Relaxed structures: In0.4375Ga0.5625Sb/In0.375Al0.625Sb on In0.375Al0.625Sb(001)

Each layer is strained to the substrate's lattice, and an alloy is one quasirandom cell.

A superlattice of the two layers (Al15Ga14In19Sb48), relaxed in r2SCAN:
96
Lattice="8.9095 0 0 0 8.9095 0 0 0 37.7157" pbc="T T T"
Ga 4.475 4.509 0.802
In 8.891 4.518 0.79
In 8.891 8.842 0.795
Ga 4.476 8.853 0.819
Sb 2.325 4.556 2.338
Sb 6.583 4.478 2.407
Sb 2.312 8.8 2.365
Sb 6.6 8.888 2.436
In 2.265 2.237 3.925
Ga 6.626 2.247 3.898
Ga 2.278 6.661 3.929
Ga 6.638 6.666 3.93
Sb 8.793 2.315 5.437
Sb 0.001 6.602 5.352
Sb 4.46 6.68 5.473
Sb 4.557 2.225 5.557
Ga 4.485 4.482 6.991
Ga 8.868 4.489 6.977
Ga 4.492 8.879 6.994
In 8.87 8.883 6.999
Sb 2.232 4.455 8.421
Sb 2.332 0.005 8.507
Sb 6.663 4.552 8.534
Sb 6.573 8.81 8.622
In 6.626 2.248 10.167
In 2.296 2.254 10.164
In 2.279 6.661 10.161
Ga 6.615 6.657 10.162
Sb 8.8 6.68 11.646
Sb 0.006 2.227 11.755
Sb 4.553 6.665 11.848
Sb 4.462 2.238 11.955
Ga 4.493 4.483 13.398
In 8.87 4.489 13.382
Ga 4.494 8.877 13.395
In 8.871 8.873 13.381
Sb 2.323 4.551 14.907
Sb 2.316 8.805 14.919
Sb 6.594 0.009 15.04
Sb 6.583 4.448 15.027
In 2.271 2.231 16.498
Ga 6.621 2.24 16.547
Ga 2.283 6.669 16.483
Ga 6.635 6.675 16.501
Sb 0.007 6.615 17.907
Sb 8.823 2.299 18.047
Sb 4.455 6.683 18.047
Sb 4.527 2.223 18.188
Al 4.468 4.501 19.606
Al 8.894 4.507 19.552
Al 4.47 8.859 19.617
In 8.896 8.862 19.603
Sb 2.216 4.547 21.067
Sb 6.693 4.57 21.098
Sb 2.32 8.822 21.185
Sb 6.591 8.804 21.216
In 2.257 2.264 22.722
In 6.654 2.266 22.722
Al 2.252 6.648 22.735
Al 6.659 6.649 22.775
Sb 0.01 6.676 24.217
Sb 4.446 6.581 24.311
Sb 0.001 2.225 24.355
Sb 4.456 2.322 24.449
In 0.004 4.487 25.981
Al 4.453 4.485 25.98
In 0.004 8.869 25.978
In 4.453 8.874 25.975
Sb 2.321 4.466 27.585
Sb 6.591 4.467 27.581
Sb 2.227 8.904 27.685
Sb 6.684 8.903 27.681
Al 2.252 2.26 29.128
Al 6.66 2.26 29.128
Al 2.253 6.654 29.125
Al 6.66 6.654 29.124
Sb 0.003 2.331 30.609
Sb 0.002 6.579 30.575
Sb 4.456 6.679 30.65
Sb 4.455 2.232 30.683
Al 0.004 4.477 32.214
Al 4.455 4.476 32.178
In 0.005 8.891 32.182
Al 4.454 8.889 32.168
Sb 2.253 4.535 33.707
Sb 6.662 4.527 33.695
Sb 2.332 8.83 33.767
Sb 6.582 8.839 33.755
In 2.292 2.242 35.347
In 6.623 2.242 35.347
Al 2.285 6.669 35.332
Al 6.634 6.669 35.299
Sb 8.898 6.682 36.72
Sb 0.003 2.224 36.929
Sb 4.479 6.675 36.926
Sb 4.458 2.23 37.129
